Relaxed structures from a DFT study of these cases:
- a Si vacancy with added 2 H near the interface of SiO2 on 4H-SiC(11-20)
- a Si vacancy near the interface of SiO2 on 4H-SiC(11-20)

They can include metastable forms and reference structures, such as a clean host or a free molecule. Learned potentials proposed many of the starting structures, and made any amorphous part.

A periodic cell (C80H5O57Si106, net moment 1 μB), relaxed in r2SCAN:
248
Lattice="10.6618 0 0 0 10.0772 0 0.455 0.5969 26.1351" pbc="T T T"
C 8.105 2.118 0.516
Si 2.806 0.16 0.615
C 2.825 2.082 0.581
C 6.42 9.523 0.609
Si 8.121 0.215 0.706
Si 4.573 5.192 0.714
C 4.553 7.081 0.655
C 10.051 7.225 0.733
Si 6.344 7.628 0.656
C 1.087 9.517 0.748
Si 1.021 2.638 0.764
Si 6.331 2.728 0.762
C 0.935 4.534 0.772
C 6.338 4.6 0.809
Si 9.922 5.356 0.777
Si 1.176 7.673 0.882
Si 9.022 2.733 2.13
Si 0.127 0.176 2.216
Si 5.449 0.154 2.156
Si 3.699 2.673 2.181
C 3.686 4.556 2.235
C 7.271 7.112 2.215
Si 3.72 7.716 2.245
Si 9.048 7.775 2.226
C 3.676 9.621 2.19
C 9.015 9.662 2.222
C 5.463 2.042 2.252
C 0.121 2.06 2.257
C 9.029 4.624 2.261
Si 1.913 5.167 2.283
Si 7.25 5.227 2.301
C 1.984 7.037 2.366
Si 2.802 0.171 3.743
C 2.796 2.063 3.736
C 8.135 2.091 3.714
C 6.359 9.619 3.719
Si 8.129 0.198 3.752
Si 1.014 2.685 3.79
Si 6.353 2.686 3.778
C 1.019 4.566 3.813
C 6.351 4.576 3.807
Si 4.579 5.203 3.778
Si 9.912 5.216 3.8
C 4.612 7.103 3.77
C 9.916 7.118 3.776
Si 1.038 7.723 3.819
Si 6.38 7.736 3.759
C 1.029 9.613 3.755
Si 0.135 0.175 5.297
Si 5.467 0.17 5.28
C 0.13 2.064 5.321
C 5.467 2.063 5.312
Si 3.688 2.687 5.289
Si 9.018 2.696 5.286
C 3.69 4.577 5.314
C 9.019 4.58 5.324
Si 1.915 5.207 5.336
Si 7.244 5.211 5.331
C 1.924 7.102 5.343
C 7.253 7.108 5.304
Si 3.701 7.727 5.306
Si 9.022 7.737 5.306
C 3.693 9.616 5.287
C 9.015 9.629 5.295
Si 2.808 0.174 6.832
Si 8.124 0.179 6.834
C 2.801 2.067 6.833
C 8.129 2.072 6.833
C 4.588 7.103 6.84
C 9.905 7.094 6.834
Si 6.362 7.73 6.841
C 1.034 9.635 6.829
C 6.351 9.618 6.828
Si 1.021 2.687 6.861
Si 6.352 2.69 6.853
C 1.026 4.575 6.87
C 6.356 4.579 6.864
Si 4.582 5.208 6.853
Si 9.911 5.204 6.858
Si 1.028 7.732 6.873
C 5.465 2.065 8.394
C 10.792 2.07 8.406
Si 3.687 2.686 8.377
Si 9.016 2.69 8.386
C 3.696 4.573 8.392
C 9.023 4.578 8.393
Si 1.92 5.2 8.406
Si 7.248 5.211 8.397
C 1.941 7.09 8.402
C 7.249 7.105 8.381
Si 3.705 7.726 8.378
Si 9.03 7.733 8.388
H 10.802 8.383 8.402
C 3.688 9.616 8.377
C 8.993 9.636 8.381
Si 5.465 10.247 8.378
Si 10.794 10.247 8.391
C 2.793 2.062 9.907
C 8.122 2.07 9.93
Si 6.347 2.69 9.942
C 1.032 4.577 9.948
C 6.362 4.578 9.938
Si 4.587 5.206 9.931
Si 9.917 5.202 9.929
C 4.594 7.1 9.906
C 9.914 7.091 9.942
Si 1.033 7.732 9.935
Si 6.368 7.73 9.918
C 6.346 9.619 9.924
Si 2.801 10.248 9.924
Si 8.12 10.253 9.926
Si 1.016 2.689 9.954
C 1.026 9.64 9.956
Si 3.671 2.682 11.442
C 7.279 7.107 11.45
Si 3.706 7.714 11.436
C 5.447 2.068 11.487
C 10.774 2.084 11.52
Si 9.004 2.693 11.47
C 3.698 4.564 11.468
C 9.034 4.578 11.465
Si 1.931 5.212 11.485
Si 7.258 5.209 11.471
C 1.932 7.105 11.47
Si 9.048 7.737 11.473
C 3.682 9.604 11.464
C 9.008 9.625 11.462
Si 5.445 10.253 11.464
Si 10.784 10.264 11.49
C 2.737 2.037 12.922
C 4.649 7.038 12.91
C 8.085 2.049 13.003
Si 6.332 2.69 13.047
C 6.379 4.573 13.027
Si 4.598 5.161 13.013
Si 9.951 5.233 12.98
C 9.954 7.116 13.015
Si 1.074 7.745 13.021
Si 6.384 7.741 12.963
C 0.999 9.622 13.024
C 6.306 9.632 12.998
Si 2.766 10.234 12.999
Si 8.085 10.229 12.998
Si 1.02 2.727 13.072
C 1.082 4.624 13.059
Si 3.567 2.595 14.449
Si 3.857 7.681 14.409
Si 8.974 2.733 14.452
C 9.037 4.613 14.489
Si 7.286 5.302 14.507
C 2.074 7.208 14.543
C 7.262 7.162 14.51
Si 9.021 7.704 14.541
C 3.721 9.523 14.491
C 8.988 9.56 14.48
Si 10.698 10.219 14.527
C 5.356 2.041 14.575
C 10.72 2.038 14.598
C 3.724 4.499 14.599
Si 1.992 5.328 14.61
Si 5.449 10.222 14.592
H 8.495 9.938 15.383
H 2.867 2.082 15.641
O 4.758 7.261 15.746
O 0.96 5.055 15.838
O 3.059 9.479 15.819
O 6.199 9.465 15.848
O 5.468 2.694 15.89
O 6.434 5.008 15.87
Si 10.014 5.314 15.928
O 9.7 6.925 15.867
O 0.56 9.467 15.881
O 8.446 2.341 15.973
O 0.334 2.431 16.008
Si 4.986 4.287 16.001
Si 6.295 7.817 15.983
Si 1.783 8.407 15.972
Si 9.677 2.804 16.955
O 9.597 4.424 17.232
O 4.353 4.618 17.437
O 6.94 7.479 17.438
O 1.659 7.599 17.356
O 9.67 2.059 18.353
Si 7.167 8.119 18.924
Si 4.554 4.272 18.995
Si 1.734 7.784 18.956
O 8.612 8.868 18.976
O 5.86 9.056 19.148
O 3.315 8.021 19.221
O 4.006 2.8 19.284
O 6.122 4.314 19.361
O 0.637 8.913 19.359
O 3.702 10.42 19.624
O 1.4 6.464 19.842
Si 9.312 2.103 19.925
O 3.748 5.307 19.911
Si 4.409 9.016 19.857
Si 9.838 9.201 20.005
Si 3.3 1.738 20.244
O 1.709 1.994 20.245
O 7.759 2.438 20.168
O 7.197 7.079 20.154
O 9.691 0.652 20.476
O 10.165 3.2 20.743
Si 6.875 3.689 20.653
Si 2.465 5.697 20.805
Si 0.99 2.973 21.312
O 7.745 4.857 21.332
O 1.744 4.396 21.415
O 9.727 8.385 21.387
O 4.605 8.64 21.416
Si 7.178 6.341 21.595
O 3.716 1.779 21.802
O 5.801 3.248 21.754
O 3.018 6.61 22.029
O 5.658 6.344 22.167
Si 4.415 7.36 22.387
Si 5 2.204 22.668
O 8.111 6.992 22.743
O 1.015 2.288 22.79
Si 8.99 8.344 22.818
O 5.904 0.92 22.979
O 7.996 9.575 23.126
Si 7.196 0.659 23.916
O 8.08 2.025 23.923
O 4.42 7.889 23.91
O 4.538 2.894 24.041
O 10.045 3.771 24.045
O 10.137 8.274 23.964
Si 0.861 3.127 24.163
O 2.226 4.017 24.338
O 7.594 4.561 24.43
Si 8.646 3.302 24.74
Si 3.641 3.666 25.121
Si 3.967 8.351 25.378
Si 10.306 8.979 25.401
O 6.478 10.47 25.374
O 4.32 5.096 25.528
Si 7.77 5.795 25.499
O 7.451 7.42 25.461
O 0.974 9.954 25.52
O 3.876 9.99 25.477
O 9.153 10.115 25.521
O 0.761 2.45 25.635
H 6.018 2.881 25.735
O 9.38 5.652 25.675
O 2.477 7.743 25.7
H 1.916 5.528 26.037

A periodic cell (C80H5O57Si106, net moment 1 μB), relaxed in r2SCAN:
248
Lattice="10.6618 0 0 0 10.0772 0 0.455 0.5969 26.1351" pbc="T T T"
C 8.104 2.117 0.517
Si 2.806 0.159 0.613
C 2.825 2.082 0.58
C 6.42 9.523 0.61
Si 8.121 0.215 0.707
Si 4.573 5.192 0.714
C 4.553 7.082 0.653
C 10.051 7.225 0.735
Si 6.344 7.628 0.656
C 1.087 9.517 0.749
Si 1.021 2.637 0.764
Si 6.331 2.728 0.763
C 0.934 4.534 0.772
C 6.338 4.6 0.809
Si 9.922 5.356 0.779
Si 1.176 7.673 0.88
Si 9.022 2.733 2.131
Si 0.127 0.175 2.217
Si 5.45 0.154 2.156
Si 3.699 2.673 2.18
C 3.686 4.556 2.235
C 7.271 7.111 2.215
Si 3.721 7.716 2.245
Si 9.047 7.775 2.227
C 3.676 9.62 2.186
C 9.016 9.662 2.223
C 5.463 2.042 2.253
C 0.12 2.058 2.256
C 9.028 4.624 2.263
Si 1.913 5.166 2.282
Si 7.25 5.228 2.302
C 1.984 7.036 2.364
Si 2.802 0.174 3.737
C 2.795 2.065 3.735
C 8.136 2.092 3.716
C 6.361 9.619 3.718
Si 8.13 0.198 3.753
Si 1.013 2.683 3.789
Si 6.354 2.686 3.779
C 1.017 4.562 3.811
C 6.352 4.576 3.809
Si 4.579 5.203 3.778
Si 9.911 5.216 3.801
C 4.614 7.102 3.768
C 9.915 7.118 3.778
Si 1.034 7.723 3.813
Si 6.381 7.735 3.76
C 1.029 9.613 3.759
Si 0.13 0.175 5.302
Si 5.473 0.173 5.279
C 0.13 2.064 5.321
C 5.469 2.065 5.314
Si 3.687 2.684 5.29
Si 9.019 2.697 5.289
C 3.69 4.574 5.314
C 9.021 4.584 5.328
Si 1.914 5.197 5.335
Si 7.245 5.211 5.333
C 1.913 7.085 5.329
C 7.256 7.108 5.306
Si 3.701 7.727 5.309
Si 9.026 7.737 5.313
C 3.702 9.631 5.27
C 9.013 9.628 5.295
Si 2.801 0.165 6.837
Si 8.132 0.175 6.84
C 2.798 2.067 6.834
C 8.132 2.069 6.837
C 4.607 7.088 6.842
Si 6.369 7.73 6.843
H 2.81 8.383 6.847
C 6.354 9.619 6.831
Si 1.02 2.686 6.863
Si 6.355 2.688 6.855
C 1.024 4.575 6.872
C 6.36 4.575 6.866
Si 4.583 5.199 6.854
Si 9.912 5.212 6.861
C 9.912 7.108 6.853
Si 1.033 7.731 6.87
C 0.999 9.634 6.851
C 5.465 2.068 8.395
C 10.791 2.07 8.41
Si 3.684 2.685 8.378
Si 9.015 2.693 8.388
C 3.693 4.574 8.393
C 9.024 4.581 8.395
Si 1.916 5.201 8.409
Si 7.248 5.211 8.399
C 1.91 7.09 8.419
C 7.253 7.106 8.384
Si 3.694 7.728 8.375
Si 9.027 7.732 8.391
C 3.698 9.632 8.401
C 9.013 9.621 8.385
Si 5.471 10.252 8.383
Si 10.787 10.255 8.398
C 2.789 2.063 9.911
C 8.123 2.068 9.928
Si 6.347 2.691 9.942
C 6.362 4.579 9.939
Si 4.586 5.206 9.931
Si 9.917 5.211 9.928
C 4.593 7.099 9.907
C 9.921 7.107 9.927
Si 1.03 7.732 9.944
Si 6.367 7.73 9.919
C 1.014 9.624 9.938
C 6.35 9.62 9.925
Si 2.792 10.249 9.931
Si 8.125 10.249 9.925
Si 1.014 2.691 9.957
C 1.029 4.577 9.951
Si 3.67 2.683 11.443
C 7.28 7.107 11.449
Si 3.705 7.715 11.437
C 5.446 2.069 11.487
C 10.774 2.082 11.52
Si 9.004 2.694 11.469
C 3.697 4.565 11.469
C 9.035 4.582 11.463
Si 1.93 5.212 11.486
Si 7.258 5.21 11.471
C 1.929 7.106 11.47
Si 9.05 7.738 11.467
C 3.679 9.605 11.467
C 9.008 9.625 11.462
Si 5.444 10.254 11.463
Si 10.783 10.26 11.484
C 2.737 2.037 12.925
C 4.649 7.039 12.91
C 8.085 2.05 13.002
Si 6.331 2.691 13.046
C 6.379 4.573 13.027
Si 4.598 5.162 13.014
Si 9.95 5.234 12.979
C 9.953 7.116 13.012
Si 1.073 7.746 13.022
Si 6.384 7.742 12.962
C 0.999 9.622 13.021
C 6.306 9.632 12.997
Si 2.766 10.235 13.002
Si 8.085 10.23 12.996
Si 1.019 2.727 13.073
C 1.081 4.624 13.059
Si 3.857 7.682 14.409
Si 3.568 2.596 14.45
Si 8.973 2.734 14.451
C 9.037 4.613 14.488
Si 7.286 5.303 14.506
C 2.074 7.208 14.543
C 7.262 7.162 14.509
Si 9.021 7.705 14.538
C 3.721 9.524 14.494
C 8.988 9.56 14.478
Si 10.697 10.22 14.525
C 5.356 2.041 14.575
C 10.719 2.039 14.597
C 3.724 4.5 14.6
Si 1.992 5.328 14.611
Si 5.449 10.223 14.592
H 8.495 9.938 15.382
H 2.868 2.083 15.644
O 4.758 7.262 15.746
O 0.96 5.056 15.839
O 3.06 9.478 15.822
O 6.2 9.466 15.848
O 5.469 2.695 15.89
O 6.435 5.008 15.87
Si 10.014 5.315 15.927
O 9.701 6.926 15.864
O 0.561 9.468 15.878
O 8.444 2.341 15.972
O 0.333 2.431 16.007
Si 4.987 4.288 16.001
Si 6.295 7.818 15.983
Si 1.783 8.407 15.973
Si 9.676 2.804 16.954
O 9.596 4.425 17.231
O 4.353 4.619 17.437
O 6.941 7.479 17.437
O 1.655 7.599 17.356
O 9.669 2.06 18.352
Si 7.167 8.119 18.923
Si 4.554 4.272 18.995
Si 1.733 7.784 18.956
O 8.612 8.868 18.976
O 5.859 9.056 19.147
O 3.314 8.021 19.219
O 4.006 2.8 19.284
O 6.122 4.315 19.361
O 0.636 8.914 19.36
O 3.702 10.42 19.623
O 1.399 6.464 19.842
Si 9.311 2.104 19.924
O 3.747 5.307 19.911
Si 4.409 9.016 19.856
Si 9.838 9.201 20.006
Si 3.3 1.738 20.244
O 1.709 1.994 20.245
O 7.759 2.438 20.168
O 7.197 7.079 20.154
O 9.691 0.653 20.476
O 10.165 3.201 20.742
Si 6.874 3.689 20.653
Si 2.464 5.697 20.805
Si 0.99 2.973 21.312
O 7.745 4.857 21.332
O 1.744 4.396 21.415
O 9.726 8.386 21.388
O 4.604 8.64 21.415
Si 7.178 6.341 21.594
O 3.716 1.779 21.802
O 5.801 3.248 21.754
O 3.018 6.611 22.029
O 5.658 6.344 22.166
Si 4.415 7.36 22.386
Si 5 2.204 22.668
O 8.11 6.993 22.743
O 1.014 2.288 22.79
Si 8.99 8.344 22.819
O 5.904 0.92 22.979
O 7.995 9.574 23.127
Si 7.195 0.659 23.917
O 8.08 2.025 23.924
O 4.421 7.888 23.909
O 4.537 2.894 24.04
O 10.045 3.771 24.045
O 10.136 8.273 23.965
Si 0.861 3.127 24.162
O 2.226 4.017 24.338
O 7.594 4.561 24.431
Si 8.646 3.303 24.741
Si 3.641 3.666 25.121
Si 3.967 8.351 25.376
Si 10.305 8.978 25.402
O 6.478 10.47 25.376
O 4.32 5.096 25.527
Si 7.77 5.795 25.5
O 7.452 7.42 25.461
O 0.972 9.953 25.522
O 3.874 9.99 25.473
O 9.153 10.115 25.521
O 0.761 2.449 25.635
H 6.017 2.882 25.736
O 9.38 5.651 25.676
O 2.477 7.743 25.698
H 1.915 5.528 26.037

A periodic cell (C80H5O57Si106, charge -1), relaxed in r2SCAN:
248
Lattice="10.6618 0 0 0 10.0772 0 0.455 0.5969 26.1351" pbc="T T T"
C 8.102 2.117 0.515
Si 2.806 0.157 0.614
C 2.823 2.083 0.58
C 6.419 9.523 0.611
Si 8.119 0.213 0.71
Si 4.569 5.194 0.721
C 4.55 7.083 0.656
C 10.048 7.225 0.732
Si 6.341 7.627 0.662
C 1.086 9.517 0.747
Si 1.019 2.637 0.769
Si 6.328 2.728 0.769
C 0.932 4.533 0.771
C 6.335 4.599 0.812
Si 9.919 5.355 0.783
Si 1.176 7.672 0.88
Si 9.021 2.732 2.137
Si 0.129 0.171 2.223
Si 5.446 0.152 2.162
Si 3.697 2.675 2.188
C 3.685 4.558 2.236
C 7.266 7.112 2.216
Si 9.042 7.773 2.232
C 3.674 9.62 2.179
C 9.016 9.661 2.219
C 5.462 2.042 2.255
C 0.118 2.054 2.254
C 9.026 4.624 2.262
Si 1.911 5.165 2.287
Si 7.247 5.229 2.309
Si 3.721 7.715 2.263
C 1.982 7.035 2.357
Si 2.807 0.176 3.739
C 2.792 2.066 3.731
C 8.135 2.091 3.715
C 6.363 9.619 3.715
Si 8.128 0.196 3.754
Si 1.012 2.681 3.79
Si 6.352 2.689 3.785
C 1.014 4.555 3.806
C 6.349 4.578 3.81
Si 4.575 5.215 3.789
Si 9.912 5.216 3.804
C 4.603 7.109 3.787
C 9.912 7.117 3.773
Si 1.034 7.715 3.816
Si 6.368 7.733 3.77
C 1.029 9.61 3.76
C 3.713 9.647 5.247
Si 0.126 0.177 5.309
Si 5.47 0.175 5.277
C 0.13 2.065 5.318
C 5.472 2.067 5.314
Si 3.682 2.675 5.302
Si 9.023 2.699 5.292
C 3.689 4.567 5.316
C 9.022 4.585 5.329
Si 1.911 5.195 5.332
Si 7.247 5.214 5.336
C 1.898 7.065 5.31
C 7.262 7.109 5.304
Si 9.035 7.735 5.321
C 9.009 9.628 5.291
Si 3.663 7.755 5.372
Si 8.13 0.172 6.84
C 2.799 2.038 6.834
C 8.136 2.067 6.837
C 4.629 7.071 6.842
Si 6.368 7.724 6.843
C 6.353 9.618 6.832
Si 2.802 10.159 6.839
Si 1.032 2.677 6.863
Si 6.359 2.688 6.855
C 1.026 4.568 6.872
C 6.365 4.569 6.866
Si 4.589 5.2 6.854
Si 9.92 5.223 6.861
C 9.932 7.115 6.853
Si 1.097 7.756 6.867
H 2.812 8.385 6.851
C 0.974 9.648 6.85
Si 3.66 7.759 8.312
C 5.469 2.071 8.395
C 10.79 2.072 8.414
Si 3.679 2.677 8.367
Si 9.019 2.695 8.385
C 3.692 4.568 8.391
C 9.025 4.583 8.394
Si 1.915 5.202 8.41
Si 7.251 5.214 8.395
C 1.9 7.075 8.435
C 7.259 7.107 8.384
Si 9.036 7.731 8.382
C 9.01 9.621 8.388
C 3.713 9.652 8.427
Si 5.468 10.256 8.388
Si 10.784 10.257 8.391
C 2.787 2.066 9.914
C 8.122 2.069 9.929
Si 6.346 2.694 9.937
C 6.361 4.582 9.938
Si 4.582 5.219 9.919
Si 9.919 5.212 9.925
C 4.582 7.108 9.887
C 9.919 7.107 9.931
Si 1.031 7.727 9.938
Si 6.355 7.729 9.909
C 1.015 9.624 9.937
C 6.353 9.621 9.929
Si 8.124 10.248 9.922
Si 2.799 10.253 9.929
Si 1.014 2.691 9.956
C 1.027 4.571 9.955
Si 3.668 2.686 11.437
C 7.276 7.109 11.447
Si 3.707 7.715 11.418
C 5.445 2.071 11.487
C 10.772 2.08 11.523
Si 9.004 2.694 11.464
C 3.697 4.568 11.467
C 9.034 4.582 11.463
Si 1.93 5.213 11.48
Si 7.256 5.213 11.465
C 1.929 7.107 11.474
Si 9.047 7.738 11.46
C 3.678 9.606 11.474
C 9.009 9.624 11.464
Si 5.442 10.254 11.459
Si 10.785 10.258 11.478
C 2.736 2.038 12.925
C 4.647 7.041 12.907
C 8.083 2.05 13.002
Si 6.329 2.691 13.041
C 6.378 4.574 13.027
Si 4.597 5.165 13.005
Si 9.949 5.234 12.974
C 9.953 7.116 13.012
Si 1.074 7.746 13.017
Si 6.382 7.742 12.954
C 0.999 9.622 13.022
C 6.306 9.633 12.998
Si 2.767 10.234 13
Si 8.085 10.229 12.992
Si 1.018 2.727 13.068
C 1.081 4.624 13.06
Si 3.567 2.597 14.445
Si 8.972 2.734 14.447
Si 3.857 7.683 14.402
C 9.036 4.613 14.488
Si 7.284 5.303 14.501
C 2.074 7.209 14.544
C 7.261 7.163 14.507
Si 9.02 7.705 14.532
C 3.721 9.525 14.496
C 8.988 9.561 14.478
Si 10.698 10.219 14.52
C 5.355 2.042 14.574
C 10.717 2.038 14.596
C 3.724 4.502 14.598
Si 1.99 5.328 14.606
Si 5.449 10.223 14.588
H 8.495 9.938 15.382
H 2.873 2.087 15.644
O 4.757 7.263 15.745
O 0.959 5.059 15.84
O 3.062 9.477 15.828
O 6.198 9.467 15.85
O 5.472 2.699 15.89
O 6.435 5.012 15.871
Si 10.013 5.316 15.921
O 9.697 6.927 15.865
O 0.561 9.47 15.878
O 8.444 2.344 15.973
O 0.334 2.431 16.009
Si 4.986 4.29 15.992
Si 6.294 7.819 15.974
Si 1.783 8.409 15.967
Si 9.676 2.809 16.949
O 9.598 4.428 17.231
O 4.355 4.621 17.434
O 6.938 7.483 17.435
O 1.654 7.605 17.356
O 9.667 2.066 18.351
Si 7.167 8.119 18.918
Si 4.554 4.28 18.989
Si 1.731 7.792 18.952
O 8.611 8.871 18.976
O 3.31 8.035 19.222
O 5.862 9.057 19.153
O 3.994 2.816 19.292
O 6.122 4.314 19.36
O 0.635 8.92 19.362
O 3.717 10.432 19.621
O 1.401 6.471 19.841
Si 9.312 2.11 19.922
O 3.755 5.324 19.903
Si 4.411 9.022 19.858
Si 9.836 9.206 20.007
O 7.199 7.078 20.148
Si 3.301 1.743 20.249
O 7.76 2.443 20.171
O 1.708 1.986 20.25
O 9.689 0.659 20.474
O 10.169 3.206 20.737
Si 6.872 3.692 20.655
Si 2.47 5.703 20.799
Si 0.992 2.974 21.312
O 7.742 4.861 21.332
O 1.753 4.395 21.399
O 9.725 8.392 21.388
O 4.6 8.645 21.417
Si 7.177 6.346 21.592
O 3.717 1.78 21.806
O 5.795 3.251 21.751
O 3.018 6.614 22.026
O 5.656 6.35 22.159
Si 4.413 7.366 22.391
Si 4.999 2.208 22.674
O 8.11 6.999 22.736
O 1.014 2.295 22.789
Si 8.988 8.351 22.821
O 5.909 0.927 22.978
O 7.992 9.582 23.118
Si 7.199 0.665 23.922
O 8.081 2.031 23.919
O 4.42 7.891 23.911
O 4.535 2.902 24.039
O 10.043 3.773 24.041
O 10.135 8.28 23.963
Si 0.86 3.134 24.166
O 2.228 4.02 24.331
O 7.594 4.565 24.429
Si 8.646 3.306 24.749
Si 3.638 3.669 25.129
Si 3.966 8.352 25.384
Si 10.301 8.98 25.408
O 6.477 10.472 25.373
O 4.319 5.099 25.527
Si 7.767 5.795 25.508
O 7.449 7.419 25.46
O 0.964 9.959 25.519
O 3.871 9.992 25.466
O 9.145 10.116 25.514
O 0.761 2.452 25.633
H 6.016 2.887 25.738
O 9.378 5.649 25.676
O 2.472 7.746 25.689
H 1.913 5.528 26.037

A periodic cell (C80H5O57Si106, charge +1), relaxed in HSE06:
248
Lattice="10.6618 0 0 0 10.0772 0 0.455 0.5969 26.1351" pbc="T T T"
C 8.11 2.112 0.539
Si 2.805 0.15 0.625
C 2.833 2.072 0.592
C 6.421 9.518 0.614
Si 8.123 0.208 0.722
Si 4.578 5.186 0.727
C 4.556 7.074 0.664
C 10.057 7.219 0.75
Si 6.348 7.619 0.666
Si 1.031 2.633 0.771
Si 6.338 2.724 0.774
C 0.941 4.529 0.789
C 6.342 4.594 0.831
Si 9.929 5.351 0.795
C 1.084 9.511 0.756
Si 1.18 7.668 0.896
Si 9.028 2.727 2.138
Si 5.455 0.145 2.159
Si 0.132 0.169 2.224
Si 3.706 2.664 2.182
C 3.691 4.548 2.248
C 7.277 7.106 2.228
Si 3.725 7.71 2.248
Si 9.053 7.77 2.235
C 3.68 9.614 2.201
C 9.021 9.656 2.238
C 5.468 2.033 2.263
C 0.126 2.053 2.268
C 9.034 4.617 2.278
Si 1.919 5.16 2.291
Si 7.258 5.223 2.312
C 1.991 7.029 2.381
Si 2.807 0.164 3.744
C 2.8 2.056 3.742
C 8.142 2.086 3.725
C 6.364 9.614 3.727
Si 8.134 0.193 3.758
Si 1.02 2.679 3.791
Si 6.36 2.68 3.776
C 1.024 4.559 3.824
C 6.356 4.57 3.818
Si 4.586 5.199 3.777
Si 9.919 5.212 3.806
C 4.62 7.098 3.778
C 9.923 7.113 3.788
Si 1.042 7.718 3.823
Si 6.387 7.73 3.762
C 1.034 9.607 3.768
Si 0.14 0.164 5.305
Si 5.473 0.164 5.277
C 0.139 2.055 5.331
C 5.471 2.057 5.314
Si 3.696 2.684 5.273
Si 9.027 2.692 5.285
C 3.694 4.573 5.318
C 9.027 4.578 5.334
Si 1.92 5.205 5.334
Si 7.253 5.208 5.329
C 7.262 7.103 5.311
Si 3.706 7.722 5.301
Si 9.032 7.732 5.313
C 3.697 9.612 5.294
C 9.021 9.623 5.302
C 1.93 7.099 5.352
Si 2.809 0.157 6.829
Si 8.135 0.168 6.835
C 2.813 2.067 6.841
C 8.14 2.062 6.834
Si 6.375 2.687 6.831
Si 4.594 5.215 6.835
C 4.593 7.102 6.84
Si 6.369 7.725 6.837
C 6.358 9.614 6.829
Si 1.018 2.696 6.854
C 1.028 4.575 6.873
C 6.362 4.574 6.863
Si 9.914 5.211 6.858
C 9.921 7.106 6.855
Si 1.035 7.724 6.867
C 1.028 9.618 6.854
Si 3.797 2.74 8.291
C 5.496 2.054 8.385
C 10.794 2.067 8.419
Si 9.009 2.69 8.379
C 3.702 4.584 8.388
C 9.024 4.576 8.39
Si 1.913 5.203 8.4
Si 7.251 5.209 8.39
C 1.924 7.096 8.403
C 7.254 7.102 8.378
Si 3.702 7.713 8.371
Si 9.028 7.726 8.383
C 3.69 9.607 8.379
C 9.016 9.616 8.38
Si 5.471 10.231 8.37
Si 10.79 10.238 8.39
H 2.275 1.927 8.87
C 2.746 2.006 9.872
C 8.123 2.061 9.922
Si 6.358 2.688 9.934
C 1.024 4.578 9.949
C 6.364 4.573 9.929
Si 4.597 5.21 9.924
Si 9.902 5.212 9.922
C 4.595 7.095 9.899
C 9.919 7.1 9.92
Si 1.027 7.714 9.934
Si 6.371 7.723 9.912
C 1.009 9.609 9.936
C 6.348 9.613 9.913
Si 2.796 10.156 9.937
Si 8.124 10.241 9.916
Si 0.91 2.721 10.007
Si 3.675 2.699 11.431
C 3.688 4.559 11.442
C 7.277 7.1 11.44
Si 3.706 7.693 11.433
Si 5.444 10.239 11.448
C 5.427 2.059 11.454
C 10.744 2.07 11.537
Si 8.976 2.689 11.473
C 9.028 4.575 11.454
Si 1.921 5.212 11.485
Si 7.253 5.206 11.464
C 1.927 7.098 11.461
Si 9.047 7.729 11.46
C 3.682 9.584 11.464
C 9.001 9.616 11.451
Si 10.772 10.243 11.48
C 2.721 2.028 12.865
C 4.646 7.024 12.897
C 8.065 2.04 12.993
Si 6.314 2.683 13.033
C 1.074 4.617 13.047
C 6.37 4.563 13.008
Si 4.593 5.151 13.006
Si 9.942 5.228 12.971
C 9.95 7.109 12.998
Si 1.069 7.737 13.017
Si 6.38 7.731 12.953
C 0.992 9.615 13.006
C 6.297 9.624 12.979
Si 2.757 10.221 12.988
Si 8.075 10.219 12.986
Si 1.003 2.723 13.073
Si 3.556 2.59 14.406
Si 8.965 2.728 14.442
Si 3.852 7.677 14.397
C 5.338 2.034 14.549
C 9.027 4.606 14.47
Si 7.276 5.296 14.493
C 2.071 7.202 14.53
C 7.254 7.155 14.497
Si 9.014 7.695 14.525
C 3.703 9.521 14.481
C 8.979 9.553 14.462
Si 10.688 10.212 14.512
C 10.715 2.034 14.594
C 3.712 4.487 14.576
Si 1.984 5.324 14.598
Si 5.434 10.215 14.57
H 8.487 9.929 15.366
H 2.828 2.057 15.573
O 4.755 7.264 15.724
O 5.443 2.675 15.847
O 6.417 4.989 15.842
O 0.95 5.051 15.815
O 9.694 6.917 15.84
O 3.051 9.474 15.786
O 6.193 9.464 15.816
Si 10.007 5.31 15.91
O 0.556 9.458 15.853
O 8.446 2.336 15.958
O 0.322 2.433 15.975
Si 4.974 4.266 15.987
Si 6.288 7.821 15.974
Si 1.779 8.403 15.966
Si 9.676 2.804 16.941
O 9.59 4.423 17.206
O 1.657 7.611 17.349
O 4.346 4.586 17.418
O 6.934 7.493 17.422
O 9.686 2.072 18.338
Si 7.151 8.118 18.921
Si 4.534 4.276 18.989
Si 1.711 7.797 18.955
O 8.59 8.87 18.977
O 5.837 9.038 19.142
O 3.283 8.051 19.227
O 3.98 2.815 19.294
O 0.603 8.915 19.339
O 6.097 4.324 19.362
O 3.721 10.44 19.624
O 1.381 6.478 19.837
Si 9.312 2.119 19.909
O 3.721 5.331 19.869
Si 4.394 9.024 19.863
Si 9.817 9.21 20.002
O 7.764 2.472 20.127
O 7.188 7.074 20.14
Si 3.3 1.743 20.259
O 1.71 1.984 20.27
O 9.668 0.664 20.453
Si 6.869 3.701 20.642
O 10.169 3.203 20.735
Si 2.453 5.708 20.788
Si 0.99 2.981 21.315
O 7.729 4.869 21.328
O 1.744 4.403 21.397
O 9.724 8.418 21.396
O 4.584 8.65 21.419
Si 7.171 6.354 21.588
O 3.728 1.782 21.812
O 5.817 3.234 21.751
O 3.016 6.609 22.014
O 5.655 6.368 22.164
Si 4.402 7.367 22.384
Si 5.01 2.208 22.674
O 8.108 7.009 22.728
O 1.014 2.313 22.798
Si 8.99 8.355 22.824
O 5.912 0.93 23.009
O 7.998 9.578 23.155
Si 7.202 0.663 23.94
O 4.397 7.881 23.913
O 8.092 2.019 23.959
O 4.544 2.906 24.044
O 10.133 8.275 23.976
O 10.05 3.772 24.077
Si 0.866 3.133 24.177
O 2.229 4.019 24.366
O 7.6 4.551 24.462
Si 8.655 3.299 24.766
Si 3.648 3.663 25.129
Si 3.962 8.342 25.383
Si 10.309 8.973 25.412
O 6.49 10.471 25.401
Si 7.777 5.786 25.522
O 7.454 7.405 25.483
O 3.877 9.978 25.496
O 9.159 10.105 25.546
O 0.772 2.446 25.647
O 4.325 5.086 25.551
O 0.974 9.945 25.55
H 6.019 2.882 25.747
O 9.383 5.642 25.702
O 2.478 7.736 25.721
H 1.92 5.523 26.053
